Relaxed surfaces of AlGaS3 (Cmc21)

Miller indices refer to the conventional cell with roughly a = 3.6 Å, b = 18.3 Å, c = 5.9 Å. A slab's termination, or an adsorbate's site, needn't be the most stable one. Unless it was free, the lattice is the bulk crystal's, which may come from another functional.

A (010) slab (4 Al, 4 Ga and 12 S atoms), relaxed in r2SCAN+rVV10:
20
Lattice="3.5988 0 0 0 5.8743 0 0 0 29.9348" pbc="T T F"
S 0 4.383 6.972
S 1.799 1.172 7.762
Ga 1.799 3.383 7.918
Al 0 0.098 8.863
S 1.799 4.585 9.908
S 0 1.643 10.774
Al 1.799 3.036 11.81
Ga 0 0.449 12.776
S 0 4.111 12.909
S 1.799 1.462 13.708
S 1.799 4.399 16.227
S 0 1.174 17.026
Ga 0 3.386 17.159
Al 1.799 0.099 18.124
S 0 4.58 19.161
S 1.799 1.648 20.027
Al 0 3.035 21.072
Ga 1.799 0.445 22.017
S 1.799 4.109 22.172
S 0 1.446 22.963
